Relaxed structures from a DFT study of perovskite SrTiO3 with 1 Zr for Ti in 4 formula units; (001) film clamped to the lattice of SrVO3

They can include metastable forms, forms that only their symmetry keeps from distorting, and reference structures, such as a clean host or a free molecule. Many lattices were held, and may come from another functional. Learned potentials proposed many of the starting structures, and made any amorphous part.

A crystal, started in the perovskite structure (Sr4Ti3ZrO12), relaxed in PBEsol while clamped as a (001) film:
{"group": "P4", "cell": {"a": 5.389, "c": 8.192}, "sites": [["O", "1a", 0, 0, 0.0129], ["O", "1a", 0, 0, 0.4974], ["O", "1b", 0.5, 0.5, 0.0137], ["O", "1b", 0.5, 0.5, 0.5066], ["O", "4d", 0.197, 0.3214, 0.7572], ["O", "4d", 0.218, 0.7178, 0.2565], ["Sr", "2c", 0, 0.5, 0.008], ["Sr", "2c", 0, 0.5, 0.4907], ["Ti", "1a", 0, 0, 0.2507], ["Ti", "1b", 0.5, 0.5, 0.2378], ["Ti", "1b", 0.5, 0.5, 0.7336], ["Zr", "1a", 0, 0, 0.7507]]}

A crystal, started in the perovskite structure (Sr4Ti3ZrO12), relaxed in r2SCAN+rVV10 while clamped as a (001) film:
{"group": "P4", "cell": {"a": 5.4, "c": 8.2}, "sites": [["O", "1a", 0, 0, 0.0131], ["O", "1a", 0, 0, 0.497], ["O", "1b", 0.5, 0.5, 0.0138], ["O", "1b", 0.5, 0.5, 0.5067], ["O", "4d", 0.1986, 0.32, 0.7568], ["O", "4d", 0.222, 0.7218, 0.2563], ["Sr", "2c", 0, 0.5, 0.0085], ["Sr", "2c", 0, 0.5, 0.4904], ["Ti", "1a", 0, 0, 0.2512], ["Ti", "1b", 0.5, 0.5, 0.2382], ["Ti", "1b", 0.5, 0.5, 0.7341], ["Zr", "1a", 0, 0, 0.7511]]}

A crystal, started in the perovskite structure (Sr4Ti3ZrO12), relaxed in LDA while clamped as a (001) film:
{"group": "P4", "cell": {"a": 5.34, "c": 8.107}, "sites": [["O", "1a", 0, 0, 0.0127], ["O", "1a", 0, 0, 0.4967], ["O", "1b", 0.5, 0.5, 0.0119], ["O", "1b", 0.5, 0.5, 0.5054], ["O", "4d", 0.1946, 0.3241, 0.7567], ["O", "4d", 0.2162, 0.7159, 0.2561], ["Sr", "2c", 0, 0.5, 0.009], ["Sr", "2c", 0, 0.5, 0.4913], ["Ti", "1a", 0, 0, 0.2516], ["Ti", "1b", 0.5, 0.5, 0.2389], ["Ti", "1b", 0.5, 0.5, 0.7352], ["Zr", "1a", 0, 0, 0.7516]]}
